Relaxed structures: amorphous Hf90La5Ta5 oxide

A learned potential made each cell by melting and quenching, and DFT then relaxed it at 0 K.

A cell of the glass, with its volume free (Hf30La2O68Ta2), relaxed in r2SCAN+rVV10:
102
Lattice="11.0023 0 0 0 11.0023 0 0 0 11.0023" pbc="T T T"
Hf 8.278 3.821 0.038
Hf 2.293 9.77 0.032
O 3.661 5.958 0.079
O 6.207 0.44 0.304
Hf 4.523 4.152 0.295
O 3.573 0.387 0.393
O 8.661 1.964 0.362
Hf 10.363 0.933 0.498
O 6.433 4.753 0.512
O 1.239 5.084 0.603
O 1.122 8.084 0.901
O 1.185 0.093 1.191
O 0.54 2.713 1.235
O 3.776 8.781 1.214
O 7.925 9.328 1.317
Hf 2.361 1.767 1.484
O 4.37 2.506 1.517
O 5.658 7.196 1.917
Hf 5.318 0.723 1.971
O 8.287 4.398 2.072
O 4.57 4.844 2.247
Hf 1.111 4.513 2.466
Hf 6.499 5.457 2.545
O 9.777 0.45 2.573
O 2.319 6.355 2.9
Hf 0.695 7.641 2.927
O 6.16 2.441 2.99
O 2.474 3.211 3.027
O 10.661 5.848 2.972
Hf 3.885 7.819 3.034
O 3.448 0.827 3.064
Hf 8.433 9.868 3.097
O 6.826 0.107 3.181
O 2.173 8.996 3.449
Hf 4.412 3.357 3.616
O 10.954 3.335 3.801
Hf 9.272 4.56 3.806
O 10.036 8.689 3.762
O 4.68 9.64 3.779
O 7.941 6.156 3.884
Hf 10.299 1.418 4.347
O 8.595 2.717 4.377
O 5.684 4.807 4.441
O 7.245 8.62 4.391
Hf 2.76 10.656 4.501
Hf 6.951 1.546 4.63
O 4.797 7.32 4.854
O 0.659 10.862 4.877
O 8.754 0.128 4.982
O 0.866 7.367 5.04
O 5.047 2.12 5.21
Ta 5.616 9.145 5.486
O 3.348 4.187 5.6
Hf 8.187 7.13 5.63
Hf 10.947 8.99 5.654
O 2.577 1.32 5.812
O 6.289 10.9 5.826
O 9.295 5.071 5.875
O 3.694 9.798 6.036
Hf 4.803 5.635 6.177
O 10.34 1.889 6.375
Ta 3.758 2.561 6.643
O 7.633 2.017 6.658
O 9.825 7.649 6.728
O 6.738 6.376 6.769
O 7.522 8.888 6.773
Hf 8.069 10.853 6.969
Hf 9.268 3.446 7.082
La 0.903 5.973 7.103
O 3.271 6.743 7.104
O 1.339 9.094 7.124
O 5.275 3.886 7.317
O 5.203 8.572 7.369
O 9.963 10.205 7.384
La 0.954 0.681 7.738
O 4.852 1.331 7.791
Hf 3.213 8.755 7.792
O 10.867 3.948 8.053
O 2.609 2.424 8.226
Hf 6.487 2.452 8.32
Hf 6.716 7.743 8.472
O 7.388 0.471 8.75
O 8.078 3.597 8.82
Hf 10.293 8.927 8.987
O 3.124 10.596 8.952
O 1.87 5.133 9.102
O 0.328 7.228 9.113
O 8.372 8.424 9.384
O 5.799 6.413 9.524
Hf 3.811 1.402 9.59
O 0.846 9.919 9.67
O 0.237 1.702 9.776
O 3.127 8.108 9.798
O 5.352 2.757 9.969
Hf 0.723 3.692 10.015
O 5.93 8.991 9.959
O 9.551 10.439 10.41
Hf 1.769 6.621 10.457
Hf 7.521 10.178 10.546
O 9.985 4.518 10.596
O 2.729 2.882 10.725
Hf 4.93 7.541 10.992

A cell of the glass, with its volume free (Hf31LaO66Ta), relaxed in r2SCAN+rVV10:
99
Lattice="10.9033 0 0 0 10.9033 0 0 0 10.9033" pbc="T T T"
O 4.954 9.316 0.162
O 3.294 3.286 0.266
Hf 1.302 4.091 0.345
O 8.884 1.913 0.572
O 0.916 2.135 0.743
Hf 8.158 3.756 0.989
O 8.913 9.069 1.005
O 2.488 0.182 1.123
Hf 4.492 4.706 1.128
Hf 8.492 6.935 1.133
Hf 6.91 9.31 1.107
O 6.972 0.448 1.306
O 0.837 8.505 1.382
O 6.169 3.668 1.495
O 2.51 5.288 1.49
O 10.458 10.816 1.579
Hf 2.493 7.349 1.679
Hf 4.332 10.63 1.707
O 4.536 6.61 2.006
O 8.824 5.187 2.245
O 0.469 4.299 2.346
O 6.995 7.628 2.392
Hf 8.823 1.027 2.458
Hf 1.107 1.094 2.451
O 3.475 8.826 2.648
O 4.495 1.375 2.691
O 9.798 7.364 2.744
O 7.836 2.666 2.947
O 5.808 9.732 2.922
Hf 10.425 9.226 2.957
O 4.228 4.104 3.102
Hf 5.751 2.644 3.403
Hf 2.308 4.391 3.539
Hf 10.4 5.631 3.534
O 1.478 6.425 3.517
Hf 5.218 7.835 3.531
O 1.313 10.254 3.5
O 10.379 1.499 3.646
O 8.62 10.18 3.574
O 1.995 2.416 3.658
O 6.299 1.064 4.77
O 0.024 8.654 4.878
O 10.624 4.179 5.06
O 6.411 8.357 5.139
Hf 2.007 9.318 5.14
Hf 7.247 10.165 5.07
O 5.033 6.29 5.216
O 5.294 3.257 5.301
O 3.834 8.603 5.289
O 2.566 4.24 5.549
O 9.518 6.371 5.501
La 0.843 2.174 5.769
O 8.03 3.519 6.146
O 1.974 0.054 6.191
Hf 4.314 4.834 6.291
O 8.566 9.123 6.359
O 7.987 0.675 6.484
Ta 9.415 4.653 6.524
Hf 6.546 2.197 6.551
Hf 10.182 7.996 6.612
Hf 5.14 7.93 6.733
O 1.357 8.561 7.01
O 6.097 9.753 7.278
O 3.472 6.304 7.525
O 5.689 4.006 7.638
O 0.044 1.09 7.654
O 0.078 6.526 7.831
O 10.297 3.717 7.905
O 8.482 5.638 8.001
Hf 8.153 10.31 8.037
Hf 1.206 10.398 8.112
O 5.966 1.282 8.305
O 6.045 6.867 8.251
O 4.127 8.645 8.506
O 9.952 9.372 8.499
Hf 1.997 7.088 8.697
O 3.002 0.292 8.771
Hf 6.736 5.041 8.986
Hf 4.933 10.501 8.96
O 8.673 1.082 9.089
O 1.502 2.79 9.367
Hf 10.479 2.057 9.484
Hf 10.025 5.622 9.45
O 1.369 8.815 9.536
O 6.955 10.189 9.772
O 1.178 5.594 9.866
O 0.537 0.264 9.979
O 7.17 3.287 9.98
Hf 5.049 7.485 10.026
Hf 7.01 1.331 10.319
O 5.277 5.469 10.326
Hf 2.643 1.481 10.436
O 10.174 3.922 10.596
O 8.162 5.447 10.626
O 3.101 7.203 10.597
O 9.995 7.274 10.559
O 4.775 0.914 10.66
Hf 10.703 9.323 10.726
O 6.929 7.665 10.775

A cell of the glass, with its volume free (Hf29La2O66Ta2), relaxed in r2SCAN+rVV10:
99
Lattice="10.7825 0 0 0 10.7825 0 0 0 10.7825" pbc="T T T"
Hf 0.26 2.1 0.281
O 4.204 3.238 0.317
O 9.451 0.652 0.448
Hf 5.032 1.415 0.45
O 8.427 9.115 0.603
O 1.606 3.421 0.685
O 2.22 7.014 0.735
O 6.662 0.166 1.179
Hf 4.158 7.708 1.161
O 10.293 7.678 1.218
Hf 5.592 4.409 1.44
O 3.932 5.598 1.52
Hf 10.241 9.864 1.509
O 9.733 2.975 1.642
O 6.11 7.923 1.639
O 1.076 0.825 1.678
Hf 8.065 7.225 1.68
Hf 8.176 1.696 1.874
O 6.282 2.615 1.975
O 4.207 1.021 2.439
O 3.983 9.215 2.388
O 6.755 5.568 2.613
O 1.103 5.172 2.67
O 1.002 9.123 2.705
Hf 6.184 9.707 2.783
Hf 2.434 10.576 2.806
O 9.453 0.336 2.972
Hf 0.338 7.074 3.02
O 9.188 6.477 3.224
O 7.884 8.724 3.28
O 4.578 3.959 3.385
O 7.012 0.853 3.607
La 0.46 2.913 3.575
Hf 2.936 5.28 3.555
Hf 5.276 2.047 3.902
O 4.405 6.587 4.052
O 1.721 0.95 4.237
O 1.982 6.926 4.233
O 9.182 2.583 4.504
Hf 6.003 5.362 4.606
O 5.358 9.974 4.586
O 6.54 3.359 4.815
O 10.5 7.906 4.833
Hf 8.655 0.55 4.885
O 2.272 3.999 4.921
Hf 8.428 7.49 5.006
O 2.691 9.362 5.063
O 6.388 7.35 5.192
O 7.951 5.404 5.419
Hf 4.571 8.286 5.353
O 4.176 1.756 5.572
O 8.351 9.56 5.746
Hf 8.134 3.49 6.05
Hf 1.435 7.709 5.989
Hf 1.732 0.07 6.064
O 10.341 0.503 6.192
O 7.607 1.477 6.363
O 4.793 4.745 6.405
Hf 3.167 3.253 6.633
O 3.281 7.225 6.685
O 1.582 1.917 6.789
O 10.086 3.522 6.899
O 0.58 6.183 6.924
O 8.74 7.503 7.008
O 0.733 9.315 7.063
O 5.082 8.953 7.205
La 5.537 0.501 7.277
Hf 9.448 9.446 7.461
Hf 10.592 1.78 7.846
O 3.007 10.726 7.769
O 7.313 3.72 8.043
O 4.478 2.754 8.126
O 1.869 3.968 8.137
Ta 0.2 4.876 8.127
Hf 5.414 4.501 8.38
O 6.147 6.551 8.358
Hf 4.312 7.554 8.455
O 9.238 0.4 8.579
O 9.161 5.42 8.591
O 7.623 9.219 8.699
Hf 8.04 7.186 8.865
O 9.963 8.134 9.066
O 2.281 8.382 9.074
O 1.05 1.077 9.347
O 3.84 5.611 9.27
O 10.136 3.129 9.448
Ta 2.275 10.33 9.474
O 5.945 0.623 9.551
O 0.834 5.647 9.837
Hf 8.199 4.052 9.859
Hf 7.808 10.673 10.107
O 4.597 8.421 10.212
O 6.286 4.549 10.332
Hf 0.697 7.662 10.251
O 3.44 0.211 10.733
O 7.707 2.246 10.665
O 8.185 6.146 10.745
O 0.835 9.668 10.716
Hf 2.608 4.953 10.766

A cell of the glass, with its volume free (Hf30La2O68Ta2), relaxed in r2SCAN+rVV10:
102
Lattice="10.9108 0 0 0 10.9108 0 0 0 10.9108" pbc="T T T"
O 8.821 5.426 0.037
Hf 10.13 7.122 0.027
Hf 5.566 3.147 0.371
O 10.406 0.328 0.563
O 4.246 1.481 0.661
O 8.018 10.691 0.747
O 2.536 9.15 0.848
O 3.16 6.613 0.96
O 10.844 8.751 1.025
O 3.644 3.78 1.135
O 8.49 7.981 1.137
O 0.194 5.851 1.221
Hf 7.239 6.234 1.246
Hf 6.68 9.329 1.389
O 8.398 2.852 1.478
Hf 10.056 4.062 1.576
O 6.264 4.589 1.623
Hf 2.175 5.027 1.672
O 4.903 10.205 1.795
O 1.072 3.246 1.886
Hf 9.531 9.911 2.021
O 6.001 7.564 2.124
O 6.075 2.211 2.285
O 8.562 5.364 2.67
O 2.411 1.201 2.8
Hf 4.421 1.161 2.788
La 3.67 7.963 2.887
O 7.658 9.745 3.047
O 10.722 0.2 3.198
Hf 7.318 3.511 3.201
O 3.227 5.511 3.3
O 10.041 2.922 3.426
Ta 0.822 1.985 3.539
O 10.164 8.572 3.611
O 0.273 5.46 3.792
Hf 9.605 6.665 4.089
O 5.262 0.086 4.313
O 4.417 2.561 4.299
O 5.963 4.787 4.259
O 2.215 9.019 4.321
Hf 0.52 9.815 4.664
O 1.808 3.314 4.778
Hf 3.944 4.452 4.832
O 7.843 7.315 4.857
O 7.236 2.542 5.04
O 4.951 7.552 5.073
La 6.654 9.284 5.137
O 1.023 0.91 5.215
O 8.736 4.877 5.268
Hf 5.512 1.524 5.743
Hf 0.744 5.114 5.716
O 2.567 5.835 5.739
Hf 6.837 5.839 5.73
O 10.538 6.854 5.924
O 9.374 1.355 6.406
O 10.424 9.41 6.422
O 3.627 0.815 6.451
Hf 8.783 3.231 6.48
O 4.924 5.435 6.546
Hf 2.006 2.126 6.645
O 6.67 0.068 6.673
O 0.11 3.436 6.728
O 3.666 3.357 6.716
Hf 3.758 7.175 6.659
O 7.138 4.456 7.241
O 2.133 8.373 7.159
O 4.819 8.882 7.39
Hf 10.269 0.094 7.624
O 6.018 2.255 7.628
O 6.933 6.968 7.624
O 1.359 0.361 7.676
Hf 3.219 10.194 7.664
O 0.847 5.733 7.832
Hf 0.16 7.724 7.776
Hf 5.163 3.982 8.073
O 9.228 4.024 8.399
O 1.685 2.686 8.641
Hf 6.675 0.586 8.657
O 4.164 6.784 8.731
O 8.79 0.823 8.93
Hf 0.327 4.097 8.928
O 9.508 6.918 8.934
Ta 5.938 8.051 8.932
O 4.638 0.129 9.028
Hf 7.937 5.505 8.963
O 10.611 9.489 9.014
O 7.03 9.526 9.107
O 2.601 9.513 9.427
O 4.192 3.129 9.594
O 6.349 4.434 9.737
O 0.993 7.492 9.856
O 6.797 6.91 10.225
Hf 2.964 7.585 10.222
O 6.811 1.777 10.333
O 1.667 4.528 10.449
O 4.883 8.681 10.512
Hf 2.549 2.67 10.627
O 10.31 3.064 10.634
Hf 0.864 9.958 10.628
O 2.039 0.714 10.662
Hf 8.856 1.533 10.86
Hf 3.836 10.541 10.875

A cell of the glass, with its volume free (Hf31LaO66Ta), relaxed in r2SCAN+rVV10:
99
Lattice="10.7956 0 0 0 10.7956 0 0 0 10.7956" pbc="T T T"
O 4.505 1.669 0.069
O 9.199 2.165 0.185
Hf 3.408 7.872 0.444
O 7.247 9.461 0.352
O 9.738 9.97 0.371
O 1.177 3.209 0.522
O 7.078 1.222 0.649
O 5.387 7.392 0.575
Hf 6.457 5.701 0.712
Hf 5.473 10.79 0.813
O 1.847 9.177 0.902
Hf 2.632 1.708 0.969
O 0.033 5.444 1.032
O 8.559 4.428 1.228
O 6.014 3.708 1.363
O 2.717 6.324 1.618
Hf 7.797 2.644 1.796
Hf 1.703 4.657 1.917
O 3.79 0.37 1.981
O 3.262 3.292 2.052
O 1.221 0.711 2.175
O 7.636 6.524 2.324
La 8.213 8.876 2.342
O 3.939 8.531 2.351
Hf 9.528 5.544 2.679
O 6.287 10.321 2.716
O 5.277 5.68 2.821
Hf 2.523 9.882 2.91
O 6.379 2.176 3.246
Hf 4.915 3.634 3.197
O 10.171 7.342 3.181
O 9.15 2.262 3.331
O 0.395 4.504 3.44
Hf 3.58 6.88 3.458
O 9.876 10 3.525
Hf 10.678 0.996 3.742
O 1.98 8.054 3.923
O 2.886 4.978 3.979
O 8.3 4.743 4.204
Hf 5.731 0.52 4.338
Hf 6.682 6.134 4.36
O 3.844 10.423 4.427
O 1.493 2.155 4.487
O 4.244 2.228 4.631
O 7.907 7.79 4.578
Hf 0.122 8.493 4.605
O 4.999 7.441 4.747
O 1.263 10.39 4.714
O 5.677 4.386 5.039
Hf 1.588 3.976 5.173
Hf 8.611 3.115 5.47
Hf 2.785 0.908 5.616
O 6.837 10.195 5.592
O 9.825 1.417 5.75
O 6.882 2.007 5.89
O 10.566 4.127 5.955
O 0.555 7.178 6.212
O 9.762 9.262 6.167
Hf 7.902 8.421 6.411
Hf 5.097 3.035 6.505
O 6.601 6.628 6.458
O 4.556 0.843 6.661
O 2.762 3.053 6.664
Hf 4.747 7.712 6.738
O 3.253 6.358 6.86
O 3.052 8.879 6.978
O 8.246 4.254 7.068
Hf 10.293 0.086 7.209
O 1.458 0.805 7.189
Hf 6.397 0.383 7.484
O 8.859 6.926 7.465
Hf 10.198 5.349 7.568
Ta 1.738 7.676 7.648
O 6.226 8.979 7.634
O 5.172 4.552 7.877
O 8.387 10.788 7.969
O 1.291 5.737 8.223
O 5.926 2.233 8.278
Hf 7.237 5.624 8.315
O 0.633 9.059 8.506
Hf 1.688 2.283 8.573
O 5.111 6.955 8.613
O 0.121 3.42 8.674
Hf 3.516 5.472 8.755
O 10.412 0.685 9.154
O 3.188 3.419 9.236
O 9.248 5.212 9.299
O 2.647 7.33 9.43
O 6.365 10.729 9.444
Hf 6.128 8.509 9.729
Hf 5.234 3.263 9.904
O 6.918 4.362 9.892
O 7.375 6.891 9.949
O 2.008 0.846 10.027
Hf 8.442 0.35 10.143
Hf 0.697 10.073 10.271
O 4.417 9.466 10.431
O 4.509 5.145 10.514
Hf 10.094 3.931 10.564

A cell of the glass, with its volume free (Hf29La2O66Ta2), relaxed in r2SCAN+rVV10:
99
Lattice="10.6384 0 0 0 10.6384 0 0 0 10.6384" pbc="T T T"
Hf 1.25 3.085 0.089
Hf 9.111 10.055 0.116
Hf 5.983 8.791 0.406
Hf 4.426 4.644 0.476
O 1.193 7.678 0.777
O 8.579 5.296 0.85
O 0.243 0.025 0.955
Hf 3.584 0.43 1.058
O 8.942 8.283 1.127
Hf 10.215 6.557 1.2
O 5.888 6.978 1.207
O 3.763 9.062 1.156
O 6.799 2.159 1.309
O 2.832 3.727 1.352
O 3.507 6.38 1.525
Hf 7.452 4.037 1.945
O 8.617 0.18 2.03
O 0.604 2.735 1.985
O 6.542 9.635 2.14
O 5.499 4.597 2.285
O 4.722 1.282 2.483
Hf 10.369 1.038 2.621
O 2.3 0.428 2.677
O 0.528 5.535 2.707
O 8.775 2.639 2.811
Hf 6.831 0.904 2.944
Ta 4.956 6.449 2.851
La 1.844 8.675 2.949
Hf 1.771 4.057 3.053
O 9.93 7.439 3.079
Hf 8.434 8.841 3.131
O 6.876 7.431 3.518
O 8.096 5.048 3.632
O 3.319 5.13 3.778
O 4.199 7.886 3.835
O 10.464 9.897 3.752
Hf 3.603 1.081 4.199
O 6.81 2.411 4.373
O 2.232 2.583 4.428
O 8.017 10.418 4.496
O 5.482 0.135 4.566
O 5.627 5.476 4.658
Hf 10.39 6.245 4.694
O 1.447 7.29 4.736
O 10.193 1.701 4.781
Hf 8.651 3.341 4.782
O 0.088 4.175 4.776
O 3.043 10.001 5.024
Ta 7.272 6.377 5.123
O 8.796 7.689 5.268
Hf 4.804 9.01 5.431
Hf 4.044 4.517 5.549
Hf 9.88 10.484 5.668
O 4.55 2.359 5.8
O 8.408 5.143 6.008
Hf 0.874 2.798 6.104
Hf 6.404 1.269 6.163
O 6.127 7.476 6.286
O 3.489 6.288 6.389
O 8.085 2.405 6.502
O 0.359 9.085 6.614
O 2.475 3.787 6.702
O 0.358 6.244 6.714
Hf 1.833 7.704 6.685
O 5.756 10.078 6.948
O 8.485 0.02 7.137
O 0.321 1.069 7.141
O 3.711 8.62 7.142
O 4.98 4.535 7.468
O 10.414 3.632 7.578
O 2.973 0.985 7.928
Hf 4.881 6.638 7.92
La 8.634 8.255 7.88
O 5.625 1.658 8.092
Hf 3.818 2.907 8.094
Hf 9.15 1.799 8.196
Hf 0.689 5.283 8.517
Hf 4.411 10.216 8.457
O 6.823 6.453 8.554
O 1.877 6.983 8.666
O 7.96 3.303 8.941
Hf 1.228 0.296 9.043
O 2.234 3.869 9.124
O 9.569 6.326 9.081
O 10.242 9.704 9.14
O 4.824 8.3 9.358
Hf 7.946 5.196 9.514
O 2.608 9.538 9.484
O 0.008 1.904 9.618
O 4.028 5.952 9.666
O 8.104 0.946 9.767
O 7.512 9.005 9.793
Hf 6.468 2.193 9.96
O 4.492 2.894 10.028
O 5.222 0.186 10.328
Hf 2.922 7.633 10.388
O 2.337 1.344 10.482
O 6.439 4.289 10.627
O 0.437 4.959 10.575
